Relaxed surfaces of RhMgCu4 (Cmmm)

Miller indices refer to the conventional cell with roughly a = 3.7 Å, b = 10.9 Å, c = 3.7 Å. A slab's termination, or an adsorbate's site, needn't be the most stable one. Unless it was free, the lattice is the bulk crystal's, which may come from another functional.

A (131) slab with O added as an adsorbate (Cu16Mg4ORh4), relaxed in RPBE with the first 12 atoms held:
25
Lattice="5.3909 0 0 1.3191 6.9151 0 0 0 21.0013" pbc="T T F"
Mg 1.355 5.302 5.793
Cu 4.045 0.734 6.024
Cu 2.758 2.941 5.998
Cu 5.359 2.92 5.995
Cu 1.4 0.744 6.091
Rh 4.052 5.341 6.102
Cu 2.745 1.37 8.142
Cu 5.391 1.388 8.119
Rh 1.362 3.783 8.093
Mg 4.058 3.749 8.223
Cu 2.676 6.104 8.205
Cu 5.418 6.117 8.201
Mg 1.386 2.212 10.261
Cu 1.315 6.767 10.314
Cu 4.059 6.779 10.304
Rh 4.093 2.157 10.433
Cu 2.703 4.596 10.353
Cu 5.406 4.573 10.371
Cu 2.655 3.068 12.442
Cu 1.349 5.225 12.412
Rh 1.276 0.686 12.459
Cu 5.458 3.062 12.478
Cu 4.041 5.191 12.49
Mg 4.097 0.741 12.853
O 3.915 6.722 13.659

A (131) slab with O added as an adsorbate (Cu16Mg4ORh4), relaxed in RPBE with the first 12 atoms held:
25
Lattice="5.3909 0 0 1.3191 6.9151 0 0 0 21.0013" pbc="T T F"
Mg 1.355 5.302 5.793
Cu 4.045 0.734 6.024
Cu 2.758 2.941 5.998
Cu 5.359 2.92 5.995
Cu 1.4 0.744 6.091
Rh 4.052 5.341 6.102
Cu 2.745 1.37 8.142
Cu 5.391 1.388 8.119
Rh 1.362 3.783 8.093
Mg 4.058 3.749 8.223
Cu 2.676 6.104 8.205
Cu 5.418 6.117 8.201
Mg 1.357 2.2 10.292
Cu 2.68 4.585 10.33
Cu 1.332 6.757 10.301
Cu 4.087 6.767 10.311
Rh 4.056 2.146 10.382
Cu 5.416 4.526 10.41
Rh 1.37 0.612 12.446
Cu 2.685 3.081 12.425
Cu 1.36 5.232 12.417
Cu 4.019 5.244 12.385
Cu 5.398 3.106 12.63
Mg 3.978 0.669 12.856
O 5.519 1.523 13.721

A (131) slab with O added as an adsorbate (Cu16Mg4ORh4), relaxed in RPBE with the first 12 atoms held:
25
Lattice="5.3909 0 0 1.3191 6.9151 0 0 0 21.0013" pbc="T T F"
Mg 1.355 5.302 5.793
Cu 4.045 0.734 6.024
Cu 2.758 2.941 5.998
Cu 5.359 2.92 5.995
Cu 1.4 0.744 6.091
Rh 4.052 5.341 6.102
Cu 2.745 1.37 8.142
Cu 5.391 1.388 8.119
Rh 1.362 3.783 8.093
Mg 4.058 3.749 8.223
Cu 2.676 6.104 8.205
Cu 5.418 6.117 8.201
Mg 1.382 2.225 10.239
Cu 1.322 6.737 10.29
Cu 4.087 6.743 10.29
Rh 4.082 2.123 10.403
Cu 2.694 4.604 10.432
Cu 5.412 4.564 10.388
Rh 1.386 0.665 12.303
Cu 2.68 2.979 12.458
Cu 5.448 2.98 12.471
Cu 3.98 5.175 12.531
Cu 1.46 5.186 12.59
Mg 4.078 0.65 12.856
O 5.398 5.775 13.65
